Relaxed point defects in Ca2Hf7O16 (R-3)

Each is one defect in a periodic cell, named by the atoms that it adds and removes. Nearby atoms may have rearranged, and its site needn't be the most stable one. Unless it was free, the lattice is the bulk crystal's, which may come from another functional.

One interstitial H atom (Ca6HHf21O48, net moment 1 μB), relaxed in r2SCAN with the lattice free:
76
Lattice="0.0055 -3.6653 8.81 -9.4666 -5.4669 0.0069 9.4732 1.8329 -17.6138" pbc="T T T"
O 6.324 -0.001 -15.153
O 3.146 -1.817 -15.051
O 1.796 -3.739 -13.998
O 8.527 0.326 -14.017
O 3.993 -3.394 -12.384
O 1.419 -1.747 -12.409
O 4.116 -0.313 -12.422
Hf -1.165 -5.238 -11.821
Hf 1.984 -3.854 -11.819
Hf 5.527 -1.849 -11.816
O 0.004 -3.614 -11.341
O 6.305 0.008 -11.249
H 3.529 -0.277 -10.31
O -0.842 -5.709 -9.875
O 4.936 -1.874 -9.874
O 2.217 -3.397 -9.842
Ca -0.027 -3.637 -8.879
Ca -3.149 -5.469 -8.778
Hf 3.184 -1.969 -8.69
O 1.367 -1.697 -7.779
O 0.96 -5.823 -7.719
O 4.067 -3.493 -7.741
O -2.352 -3.393 -7.724
O 7.673 -1.789 -7.741
O 4.087 -0.337 -7.728
O 0.002 -3.642 -6.562
O -3.142 -5.464 -6.269
Hf -5.126 -5.264 -5.786
Hf 1.148 -5.233 -5.801
Hf -1.94 -3.859 -5.784
Hf 4.36 -3.908 -5.755
Hf 0.755 -1.845 -5.804
Hf 7.129 -1.82 -5.788
O 2.25 -3.276 -5.296
O -0.812 -5.736 -5.225
O 4.935 -1.911 -5.224
O 2.327 -0.23 -5.208
O -2.326 -7.055 -3.602
O -4.923 -5.406 -3.588
O -2.181 -3.971 -3.561
O 0.799 -1.525 -3.619
Hf 1.897 -3.4 -3.209
Hf -7.121 -5.476 -3.017
Hf -0.749 -5.421 -3.022
Hf -4.319 -3.43 -3.008
Hf -1.142 -2.086 -3.019
Hf 5.133 -2.024 -3.028
O 3.12 -1.855 -2.568
O 0.092 -3.646 -2.211
O 2.602 -4.003 -1.236
O -4.142 -7.016 -1.063
O -7.665 -5.525 -1.065
O -1.397 -5.536 -1.086
O -4.022 -3.897 -1.064
O -0.961 -1.526 -1.074
Ca -6.313 -7.214 0.046
Hf -3.167 -5.49 0
Ca -6.327 -3.686 0.002
Ca -3.148 -1.837 -0.013
Ca -0.115 -3.636 0.094
O -4.983 -5.424 1.073
O -2.239 -3.948 1.08
O 0.855 -1.606 1.061
O -6.301 -7.31 2.436
O -0.009 -3.668 2.529
Hf -5.512 -5.474 3.033
Hf -1.976 -3.449 3.037
Hf 1.174 -2.056 3.019
O -4.107 -6.992 3.624
O -1.403 -5.555 3.573
O -3.98 -3.911 3.607
O -8.519 -7.621 5.226
O -1.78 -3.582 5.208
O -3.133 -5.492 6.282
O -6.306 -7.309 6.351
Hf -0.007 -3.672 8.801

One interstitial Fe atom (Ca6FeHf21O48, net moment 2 μB), relaxed in r2SCAN with the lattice free:
76
Lattice="0.0006 -3.6719 8.8089 -9.5133 -5.5031 0.0013 9.5094 1.8453 -17.6134" pbc="T T T"
O 6.347 0.008 -15.158
O 3.174 -1.831 -15.063
O 1.79 -3.745 -14.003
O 8.556 0.324 -14.015
O 4.186 -0.3 -12.486
O 4.012 -3.422 -12.401
Hf 5.549 -1.887 -11.862
Hf -1.192 -5.285 -11.813
Hf 1.981 -3.883 -11.825
O -0.001 -3.675 -11.334
O 6.308 0.016 -11.23
Fe 4.025 -0.355 -10.471
O -0.867 -5.738 -9.868
O 2.214 -3.409 -9.864
O 5.087 -1.901 -9.815
Ca -3.083 -5.496 -8.76
Ca -0.008 -3.657 -8.807
Hf 3.121 -1.915 -8.747
O 0.952 -5.787 -7.74
O 4.027 -3.46 -7.737
O -2.318 -3.397 -7.734
O 1.326 -1.828 -7.734
O 7.736 -1.786 -7.732
O 4.1 -0.325 -7.749
O -3.161 -5.499 -6.303
O -0.017 -3.677 -6.343
Hf -5.158 -5.303 -5.821
Hf 1.181 -5.297 -5.798
Hf -2.009 -3.883 -5.786
Hf 4.361 -3.889 -5.789
Hf 0.794 -1.832 -5.785
Hf 7.168 -1.823 -5.8
O -0.824 -5.763 -5.217
O 2.192 -3.345 -5.22
O -1.38 -1.906 -5.209
O 4.967 -1.888 -5.246
O 2.348 -0.251 -5.219
O -2.319 -7.098 -3.61
O -4.961 -5.419 -3.62
O 1.368 -5.432 -3.594
O -2.225 -4.023 -3.611
O 0.817 -1.562 -3.6
Hf -7.155 -5.525 -3.028
Hf -0.815 -5.521 -3.017
Hf -4.339 -3.465 -3.018
Hf 1.954 -3.47 -3.044
Hf -1.178 -2.04 -3.019
Hf 5.188 -1.961 -3.042
O 3.176 -1.858 -2.553
O -0.027 -3.668 -2.47
O -4.07 -6.896 -1.139
O -7.696 -5.547 -1.074
O -1.349 -5.541 -1.067
O -4.038 -3.889 -1.063
O -0.919 -1.523 -1.083
O 2.211 -3.799 -0.966
Ca -6.359 -7.245 0.038
Hf -9.498 -5.5 -0.005
Hf -3.153 -5.47 0.003
Ca -6.329 -3.673 -0.007
Ca 0.014 -3.647 0.003
Ca -3.149 -1.832 -0.008
O -4.968 -5.452 1.071
O -2.203 -3.92 1.053
O 0.858 -1.554 1.09
O -6.34 -7.34 2.447
O 0.014 -3.671 2.518
Hf -5.516 -5.502 3.016
Hf -1.971 -3.457 3.004
Hf 1.176 -2.054 3.024
O -4.125 -7.021 3.589
O -3.967 -3.964 3.558
O -8.556 -7.673 5.213
O -1.788 -3.586 5.208
O -6.341 -7.349 6.336
O -3.148 -5.539 6.271

One interstitial Co atom (Ca6CoHf21O48, net moment 1 μB), relaxed in r2SCAN with the lattice free:
76
Lattice="0.0253 -3.6929 8.8304 -9.4711 -5.4827 -0.0037 9.4529 1.8474 -17.6331" pbc="T T T"
O 6.302 0.014 -15.177
O 3.148 -1.824 -15.064
O 1.772 -3.73 -14.022
O 8.5 0.323 -14.023
O 4.1 -0.257 -12.513
O 3.996 -3.42 -12.419
Hf 5.528 -1.947 -11.904
Hf -1.212 -5.271 -11.819
Hf 1.961 -3.852 -11.833
O -0.018 -3.653 -11.338
O 6.223 -0.019 -11.241
Co 4.176 -0.486 -10.567
O -0.877 -5.738 -9.878
O 2.215 -3.375 -9.883
O 5.115 -1.949 -9.739
Ca -0.005 -3.641 -8.822
Ca -3.082 -5.519 -8.749
Hf 3.157 -1.898 -8.745
O 1.324 -1.787 -7.759
O 0.957 -5.783 -7.74
O 3.987 -3.481 -7.724
O -2.321 -3.38 -7.744
O 7.724 -1.805 -7.705
O 4.061 -0.329 -7.705
O -0.017 -3.67 -6.366
O -3.143 -5.488 -6.3
Hf -5.138 -5.274 -5.803
Hf 1.181 -5.29 -5.797
Hf -2.002 -3.864 -5.797
Hf 4.345 -3.887 -5.788
Hf 0.783 -1.816 -5.809
Hf 7.136 -1.834 -5.773
O -0.813 -5.759 -5.201
O 2.173 -3.336 -5.235
O -1.384 -1.891 -5.224
O 4.948 -1.892 -5.236
O 2.318 -0.224 -5.216
O -2.316 -7.114 -3.584
O -4.941 -5.394 -3.615
O 1.383 -5.424 -3.594
O -2.188 -4.004 -3.611
O 0.802 -1.57 -3.626
Hf 1.982 -3.426 -3.059
Hf -7.148 -5.455 -3.038
Hf -0.791 -5.515 -3.012
Hf -4.324 -3.463 -3.017
Hf -1.162 -2.047 -3.02
Hf 5.125 -2.001 -3.014
O 3.114 -1.784 -2.58
O 0.012 -3.662 -2.443
O -4.076 -6.932 -1.105
O -7.665 -5.508 -1.076
O -1.333 -5.537 -1.061
O -4.016 -3.906 -1.071
O 2.355 -3.903 -1.072
O -0.914 -1.525 -1.084
Ca -6.281 -7.275 -0.001
Hf -9.456 -5.48 -0.005
Hf -3.134 -5.482 0.008
Ca -6.31 -3.663 -0.006
Ca 0.023 -3.669 0.011
Ca -3.12 -1.839 0.003
O -4.943 -5.441 1.076
O -2.187 -3.929 1.061
O 0.872 -1.576 1.076
O -6.294 -7.333 2.45
O 0.025 -3.674 2.52
Hf -5.489 -5.5 3.017
Hf -1.951 -3.451 3.012
Hf 1.181 -2.053 3.023
O -4.086 -7.019 3.611
O -3.942 -3.951 3.573
O -8.524 -7.642 5.221
O -1.756 -3.6 5.217
O -3.11 -5.56 6.299
O -6.3 -7.323 6.355

One interstitial Ag atom (AgCa6Hf21O48, net moment 1 μB), relaxed in r2SCAN with the lattice free:
76
Lattice="0.0032 -3.6906 8.8083 -9.5789 -5.5301 -0.0011 9.5758 1.8453 -17.613" pbc="T T T"
O 6.589 -0.104 -15.37
O 3.167 -1.763 -14.996
O 1.779 -3.748 -13.982
O 8.649 0.331 -13.984
O 4.074 -0.418 -12.49
O 4.01 -3.441 -12.417
O 1.367 -1.847 -12.304
Hf -1.18 -5.31 -11.788
Hf 2.001 -3.906 -11.772
Hf 5.507 -1.853 -11.813
O 0.009 -3.698 -11.263
O 6.344 -0.016 -11.257
O -0.891 -5.786 -9.854
O 4.955 -1.896 -9.874
O 2.298 -3.419 -9.83
Ca -0.002 -3.72 -8.877
Hf 9.568 -1.848 -8.803
Ca 6.367 -0.003 -8.814
Hf 3.19 -1.87 -8.714
O 4.205 -3.539 -7.813
O 1.239 -1.883 -7.806
O 4.153 -0.155 -7.821
O 1.002 -5.901 -7.727
O -2.526 -3.492 -7.717
O 7.783 -1.726 -7.728
O -0.187 -3.822 -6.548
O -3.258 -5.597 -6.193
Hf -5.212 -5.001 -5.928
Hf 4.668 -4.065 -5.914
Hf 0.541 -2.015 -5.906
Hf 1.131 -5.399 -5.779
Hf -2.089 -3.976 -5.796
Hf 7.292 -1.866 -5.782
Ag 3.191 -1.856 -5.531
O -0.843 -5.83 -5.179
O -1.466 -1.981 -5.24
O 1.732 -3.526 -5.074
O 5.367 -2.277 -5.089
O 2.466 0.249 -5.106
O -4.896 -5.491 -3.696
O 0.782 -1.475 -3.699
O -2.226 -4.031 -3.619
O -2.292 -7.129 -3.497
Hf -0.816 -5.561 -2.975
Hf -7.254 -5.516 -3.012
Hf 2.013 -3.568 -2.983
Hf -4.342 -3.515 -3.023
Hf -1.177 -2.015 -3.028
Hf 5.234 -2.029 -2.994
O 3.173 -1.868 -2.622
O -0.002 -3.655 -2.462
O -4.195 -7.033 -1.066
O -7.78 -5.608 -1.066
O -1.371 -5.6 -1.053
O -3.976 -3.933 -1.104
O -0.972 -1.515 -1.095
O 2.324 -4.001 -1.031
Ca 3.162 -1.858 -0.105
Hf -3.185 -5.532 0.03
Ca -6.363 -3.685 -0.009
Ca -0.009 -3.726 -0.004
O -4.927 -5.261 1.106
O -2.105 -4.141 1.105
O 0.761 -1.622 1.073
O -6.399 -7.153 2.223
O 0.081 -3.719 2.612
Hf -5.585 -5.433 3.013
Hf -1.906 -3.515 3.019
Hf 1.151 -1.976 3.018
O -4.179 -6.977 3.565
O -3.945 -3.963 3.58
O -1.788 -3.601 5.197
O -8.646 -7.651 5.305
O -3.196 -5.526 6.22
O -6.342 -7.412 6.354
Ca -3.174 -5.528 8.701

One interstitial Be atom (BeCa6Hf21O48), relaxed in r2SCAN with the lattice free:
76
Lattice="-0.0089 -3.6322 8.7912 -0.029 -10.9622 -0.0273 9.5141 1.8083 -17.5953" pbc="T T T"
O 9.474 -5.48 -15.45
O 8.693 -7.677 -14.076
O 8.052 -3.734 -14.035
O 8.539 0.325 -13.962
O 7.244 -5.876 -12.377
O 7.725 -1.783 -12.401
O 7.105 -8.824 -12.265
Hf 8.845 -7.187 -11.998
Hf 8.348 -10.808 -11.832
Hf 8.373 -3.987 -11.839
O 9.484 -9.113 -11.405
O 6.362 -3.706 -11.347
O 6.321 -0.013 -11.336
O 9.489 -5.551 -10.931
Be 6.91 -8.431 -10.773
O 5.591 -8.763 -10.073
O 7.882 -7.539 -10.052
O 8.593 -11.179 -9.875
O 8.571 -3.315 -9.897
O 5.436 -5.719 -9.827
Ca 6.347 -3.646 -8.857
Ca 6.343 -0.038 -8.755
Hf 6.262 -7.221 -8.62
O 4.444 -7.303 -7.758
O 7.342 -5.772 -7.751
O 7.065 -8.862 -7.7
O 7.672 -1.782 -7.744
O 6.352 -3.678 -6.375
O 6.338 -10.954 -6.244
Hf 4.334 -3.928 -5.857
Hf 4.339 -10.734 -5.805
Hf 7.582 -9.346 -5.757
Hf 3.913 -7.325 -5.758
Hf 7.168 -1.829 -5.833
Hf 7.528 -5.275 -5.748
O 5.492 -5.763 -5.256
O 5.305 -8.838 -5.187
O 4.972 -1.939 -5.239
O 4.089 -4.014 -3.656
O 4.507 -10.941 -3.616
O 3.995 -7.069 -3.584
Hf 4.986 -2.141 -3.176
Hf 1.874 -3.469 -3.062
Hf 2.332 -10.993 -3.027
Hf 5.155 -8.941 -3.01
Hf 1.973 -7.524 -3.009
Hf 5.521 -5.522 -3.029
O 3.146 -9.158 -2.473
O 3.142 -1.875 -2.473
O 1.773 -11.022 -1.07
O 2.199 -7.019 -1.062
O 4.989 -5.514 -1.088
O 2.343 -3.911 -1.089
Hf -0.015 -10.971 -0.023
Ca 3.113 -9.129 -0.01
Hf 3.148 -5.453 -0.005
Ca 3.091 -1.85 0.015
Ca 0.073 -3.598 0.135
O 4.041 -7.081 1.014
O 0.913 -9.448 1.052
O 1.405 -5.372 1.103
O 4.147 -3.928 1.058
O 0.84 -1.588 1.104
O 3.126 -12.789 2.38
O 3.113 -9.139 2.5
O -0.002 -3.666 2.593
Hf 1.12 -8.81 3
Hf 0.742 -5.568 3.053
Hf 1.188 -2.06 3.058
O 2.251 -6.936 3.516
O 1.793 -11.075 3.619
O 2.351 -3.859 3.63
O 0.899 -13.137 5.215
O 1.479 -9.082 5.201
O 0.817 -5.195 5.246
Ca 0.008 -10.965 8.695

One interstitial S atom (Ca6Hf21O48S), relaxed in r2SCAN with the lattice free:
76
Lattice="0.002 -3.6095 8.828 -0.0809 -11.0384 -0.0873 9.489 1.7697 -17.6684" pbc="T T T"
O 9.44 -5.571 -15.263
O 8.043 -3.793 -14.16
O 8.585 -7.652 -14.144
O 8.55 0.311 -14.053
O 7.071 -8.969 -12.519
O 7.229 -5.911 -12.521
O 7.804 -1.809 -12.47
Hf 8.273 -10.841 -11.953
Hf 8.631 -7.384 -11.915
Hf 8.298 -3.883 -11.925
O 6.3 -3.718 -11.48
O 6.345 -0.076 -11.505
O 9.426 -9.222 -11.426
O 9.446 -5.531 -11.392
O 8.496 -11.295 -9.988
O 5.538 -5.733 -9.953
O 8.536 -3.366 -9.978
O 8.21 -7.354 -9.911
Ca 6.343 -3.648 -8.871
Hf 9.485 -1.841 -8.869
Ca 6.348 -0.149 -8.79
Hf 6.579 -7.12 -8.633
O 7.163 -8.913 -7.851
O 7.447 -5.54 -7.809
O 7.696 -1.819 -7.758
O 4.849 -7 -7.561
O 6.244 -11.015 -6.439
O 6.324 -3.643 -6.366
Hf 4.243 -10.78 -5.952
Hf 7.432 -9.404 -5.87
Hf 4.308 -3.927 -5.87
Hf 3.983 -7.335 -5.83
Hf 7.548 -5.21 -5.766
Hf 7.142 -1.8 -5.812
O 5.355 -8.836 -5.301
O 4.932 -1.935 -5.264
O 5.512 -5.702 -5.214
O 4.425 -10.869 -3.863
O 3.945 -7.135 -3.663
O 4.049 -4.064 -3.673
Hf 5.107 -2.103 -3.19
Hf 2.304 -11.029 -3.143
Hf 5.134 -8.974 -3.1
Hf 1.932 -7.595 -3.078
Hf 5.485 -5.506 -3.07
Hf 1.951 -3.49 -3.14
O 3.106 -1.863 -2.804
O 3.133 -9.216 -2.47
S 4.913 -11.769 -1.256
O 1.621 -11.178 -1.242
O 2.248 -3.952 -1.165
O 4.81 -13.431 -1.076
O 2.186 -7.072 -1.136
O 4.964 -5.524 -1.107
Ca -0.021 -7.369 -0.073
Hf 3.13 -5.526 -0.056
Ca 0.029 -3.652 -0.098
Ca 3.228 -9.188 -0.045
Ca 2.885 -2.006 -0.024
O 0.889 -9.52 0.988
O 4.02 -7.121 0.996
O 1.318 -5.448 1.007
O 3.98 -4.078 1.122
O 0.818 -1.595 1.067
O 3.146 -12.733 2.243
O 3.107 -9.147 2.507
O 0.019 -3.625 2.587
Hf 1.119 -8.982 2.938
Hf 0.766 -5.488 2.958
Hf 1.2 -1.992 3.021
O 2.181 -6.983 3.514
O 1.726 -11.087 3.554
O 2.333 -3.769 3.569
O 0.911 -13.121 5.147
O 1.302 -9.085 5.131
O 0.785 -5.239 5.105

One interstitial F atom (Ca6FHf21O48, net moment 1 μB), relaxed in r2SCAN with the lattice free:
76
Lattice="0.0029 -3.6353 8.7878 -9.4972 -5.514 -0.0286 9.4711 1.7917 -17.5832" pbc="T T T"
O 6.313 -0.004 -15.089
O 3.003 -1.857 -15.016
O 1.758 -3.869 -13.999
O 8.535 0.259 -14.006
O 3.942 -3.47 -12.418
O 4.092 -0.358 -12.412
Hf -1.203 -5.356 -11.828
Hf 1.927 -3.931 -11.829
Hf 5.461 -1.868 -11.842
O -0.066 -3.706 -11.327
O 6.281 -0.038 -11.241
O -0.933 -5.872 -9.878
O 2.184 -3.401 -9.907
O 4.845 -1.914 -9.941
Ca 6.208 0.045 -8.869
Ca -0.035 -3.653 -8.818
Hf 3.111 -1.857 -8.843
O 0.997 -5.635 -7.983
F 7.041 -1.883 -8.024
O 4.003 -3.48 -7.788
O 1.295 -1.827 -7.777
O 4.054 -0.321 -7.757
O -2.314 -3.415 -7.736
O -0.34 -7.062 -6.876
O -3.147 -5.532 -6.377
O 0.026 -3.757 -6.309
Hf 0.95 -5.626 -5.921
Hf -5.146 -5.326 -5.848
Hf -2.03 -3.877 -5.779
Hf 4.239 -3.857 -5.823
Hf 0.8 -1.88 -5.817
Hf 7.177 -1.813 -5.781
O 2.33 -3.099 -5.202
O -1.41 -1.944 -5.21
O 4.911 -1.887 -5.238
O 2.31 -0.208 -5.232
O -0.982 -5.623 -5.055
O -2.385 -7.179 -3.7
O -4.973 -5.439 -3.652
O 1.324 -5.428 -3.697
O 0.782 -1.573 -3.609
O -2.259 -3.963 -3.545
Hf -7.161 -5.54 -3.097
Hf -4.361 -3.462 -3.061
Hf 1.979 -3.459 -3.104
Hf 5.108 -2.055 -3.062
Hf -0.816 -5.466 -2.997
Hf -1.22 -2.044 -3.026
O -0.011 -3.653 -2.464
O 3.134 -1.841 -2.539
O -4.119 -7.035 -1.131
O -7.697 -5.584 -1.108
O -1.4 -5.526 -1.067
O -4.08 -3.939 -1.115
O 2.293 -3.949 -1.148
O -0.976 -1.54 -1.052
Hf 0.073 -0.081 -0.084
Hf -3.201 -5.503 -0.025
Ca -0.022 -3.692 -0.022
Ca 3.139 -1.875 -0.043
O 0.958 -1.752 0.935
O -4.998 -5.406 1.035
O -2.293 -3.939 1.037
O -6.314 -7.319 2.387
O -0.036 -3.679 2.49
Hf 1.166 -2.079 2.939
Hf -5.541 -5.461 2.976
Hf -2.017 -3.452 2.978
O -4.121 -7.003 3.544
O -4.038 -3.918 3.534
O -8.583 -7.678 5.186
O -1.823 -3.583 5.169
O -6.363 -7.34 6.294
O -3.201 -5.475 6.266
Ca -6.294 -7.296 8.714
Ca -3.301 -5.559 8.712

One interstitial N atom (Ca6Hf21NO48, net moment 1 μB), relaxed in r2SCAN with the lattice free:
76
Lattice="0.0266 -3.6902 8.8158 -9.4938 -5.4777 -0.0048 -9.408 -23.8697 17.6513" pbc="T T T"
Hf -9.478 -5.472 -0.001
Hf -8.308 -7.519 3.027
Hf -5.483 -5.479 3.031
Hf -1.952 -3.457 3.033
O -3.931 -3.973 3.624
O -8.497 -7.651 5.218
O -1.743 -3.603 5.221
Hf -10.642 -11.19 5.766
Hf -7.096 -9.172 5.768
Hf -4.29 -7.137 5.785
O -3.124 -5.508 6.32
O -6.296 -7.327 6.372
O -10.355 -10.699 7.719
O -7.654 -9.232 7.724
O -3.919 -7.694 7.67
Ca -6.324 -7.514 8.744
Hf -12.597 -14.668 8.822
Ca -9.457 -12.805 8.819
Ca -6.279 -10.983 8.838
Ca -2.969 -5.568 8.76
O -8.139 -14.565 9.837
O -5.354 -13.043 9.84
O -11.733 -16.258 9.885
O -8.591 -10.732 9.904
O -4.925 -9.14 9.89
O -2.178 -7.623 9.891
O -9.418 -16.519 11.245
O -12.59 -18.354 11.323
O -6.28 -11.006 11.318
O -9.442 -12.829 11.364
Hf -11.419 -16.731 11.826
Hf -8.616 -14.665 11.797
Hf -5.085 -12.647 11.815
O -10.248 -18.587 12.43
O -10.799 -14.76 12.403
O -7.086 -13.124 12.395
O -4.049 -10.708 12.402
O -13.94 -20.236 12.475
O -7.266 -16.198 12.474
O -11.638 -16.833 14.011
O -8.61 -14.41 14.024
O -4.898 -12.764 14.015
O -14.794 -22.351 14.068
O -11.743 -19.917 14.066
O -8.041 -18.267 14.073
Hf -13.753 -20.377 14.632
Hf -10.233 -18.361 14.628
Hf -7.476 -16.248 14.583
O -9.404 -20.189 15.13
O -9.45 -16.5 15.145
O -6.249 -14.681 15.073
O -12.572 -22.018 15.176
O -16.657 -25.322 16.563
O -13.975 -23.874 16.58
O -10.258 -22.281 16.584
O -13.518 -19.892 16.575
O -10.763 -18.391 16.576
O -7.216 -16.61 16.583
Hf -6.338 -18.188 17.486
Ca -12.576 -22.02 17.649
Ca -9.397 -20.173 17.638
O -14.463 -26.071 18.5
O -11.188 -23.859 18.725
O -8.426 -22.353 18.726
N -15.147 -25.023 19.011
O -12.534 -25.693 20.212
O -15.728 -27.525 20.26
Hf -11.738 -23.852 20.687
Hf -8.214 -21.831 20.677
Hf -14.527 -25.944 20.773
O -17.11 -29.427 21.275
O -10.315 -25.361 21.276
O -14.876 -29.124 22.873
Hf -16.887 -29.567 23.443
Hf -13.349 -27.565 23.459
Hf -10.54 -25.496 23.454

One interstitial C atom (CCa6Hf21O48), relaxed in r2SCAN with the lattice free:
76
Lattice="0.0374 -3.7037 8.8289 -9.4874 -5.4725 -0.0058 -9.3693 -23.9 17.6898" pbc="T T T"
Hf -5.502 -5.497 3.049
Hf -1.983 -3.476 3.039
Hf -8.287 -7.59 3.182
O -3.987 -3.923 3.604
O -8.547 -7.688 5.285
O -1.784 -3.603 5.262
Hf -10.648 -11.212 5.8
Hf -7.105 -9.217 5.82
Hf -4.303 -7.143 5.819
O -6.308 -7.354 6.348
O -3.143 -5.526 6.312
O -10.385 -10.656 7.739
O -7.706 -9.214 7.756
O -3.995 -7.621 7.768
Ca -9.467 -13.046 8.748
Ca -6.128 -11.107 8.771
Hf -3.124 -9.203 8.841
O -8.216 -11.361 9.722
O -11.756 -16.24 9.934
O -8.091 -14.656 9.912
O -5.343 -13.141 9.913
O -4.922 -9.211 9.911
O -2.145 -7.698 9.911
C -8.862 -10.348 10.181
O -9.438 -16.534 11.34
O -12.593 -18.357 11.385
O -6.259 -11.047 11.414
O -9.449 -12.865 11.462
Hf -11.439 -16.733 11.866
Hf -8.611 -14.695 11.873
Hf -5.084 -12.68 11.876
O -13.941 -20.29 12.428
O -10.237 -18.659 12.416
O -7.21 -16.242 12.425
O -10.831 -14.771 12.467
O -7.047 -13.222 12.472
O -4.04 -10.712 12.469
O -14.793 -22.363 14.036
O -8.054 -18.292 14.039
O -11.762 -19.931 14.056
O -11.622 -16.865 14.057
O -8.599 -14.475 14.065
O -4.873 -12.824 14.066
Hf -13.766 -20.405 14.607
Hf -10.222 -18.391 14.608
Hf -7.419 -16.362 14.626
O -9.399 -20.203 15.099
O -12.613 -22.028 15.169
O -9.424 -16.545 15.217
O -6.254 -14.732 15.168
O -7.054 -16.915 16.522
O -16.664 -25.419 16.614
O -13.915 -23.92 16.609
O -10.41 -22.076 16.638
O -13.481 -19.917 16.566
O -10.776 -18.447 16.57
Hf -9.499 -23.695 17.463
Ca -15.716 -27.559 17.691
Ca -12.541 -25.705 17.676
Hf -15.713 -23.89 17.675
Ca -12.582 -22.019 17.672
Ca -9.408 -20.197 17.695
O -14.857 -25.477 18.743
O -11.274 -23.803 18.67
O -8.464 -22.267 18.678
O -12.533 -25.758 20.093
O -15.699 -27.589 20.18
Hf -11.723 -23.901 20.637
Hf -14.533 -25.962 20.683
Hf -8.206 -21.884 20.659
O -17.03 -29.47 21.35
O -10.402 -25.444 21.35
O -14.847 -29.151 22.936
Hf -16.859 -29.607 23.504
Hf -13.345 -27.599 23.49
Hf -10.602 -25.469 23.454
